Relaxed surfaces of LiCo3O6 (C2/m)

Miller indices refer to the conventional cell with roughly a = 4.9 Å, b = 8.4 Å, c = 5.1 Å, beta = 108.7°. A slab's termination, or an adsorbate's site, needn't be the most stable one. Unless it was free, the lattice is the bulk crystal's, which may come from another functional.

A (10-1) slab (12 Co, 4 Li and 24 O atoms, net moment 11.7 μB), relaxed in RPBE:
40
Lattice="6.0173 0 0 0 8.4813 0 0 0 20.7084" pbc="T T F"
O 4.77 2.875 6.994
O 4.769 5.606 6.994
O 4.783 0 7.116
Co 5.875 1.423 7.342
Co 5.894 4.241 7.315
Co 5.875 7.058 7.342
O 1.109 0 7.432
O 1.186 2.859 7.392
Li 3.118 4.242 7.434
O 1.186 5.622 7.392
Li 4.13 0.001 9.22
O 5.984 1.403 9.183
O 5.984 7.078 9.183
Co 1.229 0 9.349
Co 1.243 2.824 9.33
Co 1.243 5.657 9.33
O 0.018 4.24 9.351
O 2.505 4.241 9.436
O 2.505 1.387 9.485
O 2.505 7.094 9.485
O 1.394 2.853 11.223
O 1.394 5.628 11.223
O 1.393 0 11.272
O 3.88 0 11.357
Co 2.656 1.416 11.378
Co 2.67 4.24 11.359
Co 2.656 7.065 11.378
O 3.932 2.838 11.525
Li 5.786 4.242 11.489
O 3.932 5.643 11.526
Li 0.78 0.001 13.274
O 2.712 1.381 13.316
O 2.79 4.24 13.277
O 2.712 7.1 13.317
Co 4.022 0 13.394
Co 4.041 2.817 13.366
Co 4.041 5.664 13.367
O 5.133 4.241 13.593
O 5.147 1.365 13.715
O 5.146 7.116 13.715

A (10-1) slab with O added as an adsorbate (12 Co, 4 Li and 25 O atoms, net moment 11.9 μB), relaxed in RPBE with the first 20 atoms held:
41
Lattice="6.0173 0 0 0 8.4813 0 0 0 20.7084" pbc="T T F"
O 4.77 2.875 5.744
O 4.769 5.606 5.744
O 4.783 0 5.866
Co 5.875 1.423 6.092
O 1.186 2.859 6.142
Co 5.894 4.241 6.065
O 1.186 5.622 6.142
Co 5.875 7.058 6.092
O 1.109 0 6.182
Li 3.118 4.242 6.184
O 5.984 1.403 7.933
O 5.984 7.078 7.933
Li 4.13 0.001 7.97
Co 1.229 0 8.099
Co 1.243 2.824 8.08
O 0.018 4.24 8.101
Co 1.243 5.657 8.08
O 2.505 1.387 8.235
O 2.505 4.241 8.186
O 2.505 7.094 8.235
O 1.371 0 10.028
O 1.386 2.86 9.968
O 1.386 5.622 9.968
Co 2.634 1.414 10.142
Co 2.657 4.241 10.116
Co 2.634 7.068 10.141
O 3.92 2.826 10.233
Li 5.799 4.238 10.21
O 3.918 5.656 10.233
O 3.85 0 10.29
O 2.653 1.446 12.036
O 2.791 4.239 12.049
O 2.651 7.037 12.037
Li 0.61 8.472 11.967
Co 4.045 2.819 12.052
Co 4.044 5.662 12.052
O 5.16 4.241 12.246
Co 3.866 0 12.419
O 5.104 1.421 12.418
O 5.103 7.06 12.417
O 3.611 0 14.046

A (10-1) slab with O added as an adsorbate (12 Co, 4 Li and 25 O atoms, net moment 9.9 μB), relaxed in RPBE with the first 20 atoms held:
41
Lattice="6.0173 0 0 0 8.4813 0 0 0 20.7084" pbc="T T F"
O 4.77 2.875 5.744
O 4.769 5.606 5.744
O 4.783 0 5.866
Co 5.875 1.423 6.092
O 1.186 2.859 6.142
Co 5.894 4.241 6.065
O 1.186 5.622 6.142
Co 5.875 7.058 6.092
O 1.109 0 6.182
Li 3.118 4.242 6.184
O 5.984 1.403 7.933
O 5.984 7.078 7.933
Li 4.13 0.001 7.97
Co 1.229 0 8.099
Co 1.243 2.824 8.08
O 0.018 4.24 8.101
Co 1.243 5.657 8.08
O 2.505 1.387 8.235
O 2.505 4.241 8.186
O 2.505 7.094 8.235
O 1.387 0.005 10.026
O 1.371 2.839 9.969
O 1.369 5.627 9.973
Co 2.645 1.422 10.129
Co 2.637 4.233 10.118
Co 2.625 7.054 10.144
Li 5.69 4.278 10.18
O 3.867 8.48 10.223
O 3.907 2.843 10.269
O 3.917 5.622 10.319
Li 0.84 0.638 11.98
O 2.709 4.214 12.036
O 2.732 7.05 12.037
O 2.683 1.367 12.088
Co 3.987 2.811 12.115
Co 3.994 8.466 12.148
Co 3.962 5.613 12.175
O 5.114 1.411 12.358
O 5.076 4.213 12.366
O 5.225 7.052 12.54
O 4.646 7.574 13.712

A (10-1) slab (12 Co, 4 Li and 24 O atoms, net moment 9.9 μB), relaxed in RPBE with the first 20 atoms held:
40
Lattice="6.0173 0 0 0 8.4813 0 0 0 20.7084" pbc="T T F"
O 4.77 2.875 5.744
O 4.769 5.606 5.744
O 4.783 0 5.866
Co 5.875 1.423 6.092
O 1.186 2.859 6.142
Co 5.894 4.241 6.065
O 1.186 5.622 6.142
Co 5.875 7.058 6.092
O 1.109 0 6.182
Li 3.118 4.242 6.184
O 5.984 1.403 7.933
O 5.984 7.078 7.933
Li 4.13 0.001 7.97
Co 1.229 0 8.099
Co 1.243 2.824 8.08
O 0.018 4.24 8.101
Co 1.243 5.657 8.08
O 2.505 1.387 8.235
O 2.505 4.241 8.186
O 2.505 7.094 8.235
O 1.381 0.008 10.025
O 1.382 2.844 9.969
O 1.377 5.628 9.97
Co 2.641 1.424 10.135
Co 2.651 4.237 10.12
Co 2.618 7.055 10.148
Li 5.729 4.288 10.2
O 3.914 2.838 10.288
O 3.908 5.639 10.29
O 3.863 8.476 10.254
Li 0.822 0.485 11.994
O 2.746 4.227 12.043
O 2.675 1.382 12.081
Co 4.006 2.815 12.134
Co 4.015 5.651 12.137
O 2.703 7.069 12.076
Co 4.008 8.457 12.103
O 5.105 1.372 12.435
O 5.102 4.223 12.374
O 5.087 7.083 12.455

A (10-1) slab with Cl added as an adsorbate (1 Cl, 12 Co, 4 Li and 24 O atoms, net moment 10.9 μB), relaxed in RPBE with the first 20 atoms held:
41
Lattice="6.0173 0 0 0 8.4813 0 0 0 20.7084" pbc="T T F"
O 4.77 2.875 5.744
O 4.769 5.606 5.744
O 4.783 0 5.866
Co 5.875 1.423 6.092
O 1.186 2.859 6.142
Co 5.894 4.241 6.065
O 1.186 5.622 6.142
Co 5.875 7.058 6.092
O 1.109 0 6.182
Li 3.118 4.242 6.184
O 5.984 1.403 7.933
O 5.984 7.078 7.933
Li 4.13 0.001 7.97
Co 1.229 0 8.099
Co 1.243 2.824 8.08
O 0.018 4.24 8.101
Co 1.243 5.657 8.08
O 2.505 1.387 8.235
O 2.505 4.241 8.186
O 2.505 7.094 8.235
O 1.373 0 10.028
O 1.374 2.86 9.967
O 1.374 5.621 9.967
Co 2.621 1.422 10.146
Co 2.653 4.241 10.112
Co 2.621 7.059 10.146
Li 5.777 4.24 10.242
O 3.84 0 10.303
O 3.909 2.837 10.263
O 3.909 5.644 10.262
O 2.667 1.423 12.037
O 2.77 4.241 12.037
O 2.668 7.058 12.037
Li 0.724 0.002 12.084
Co 4.018 2.815 12.101
Co 4.018 5.666 12.101
Co 3.935 0 12.317
O 5.126 4.24 12.304
O 5.115 1.387 12.355
O 5.115 7.094 12.355
Cl 3.521 0 14.483
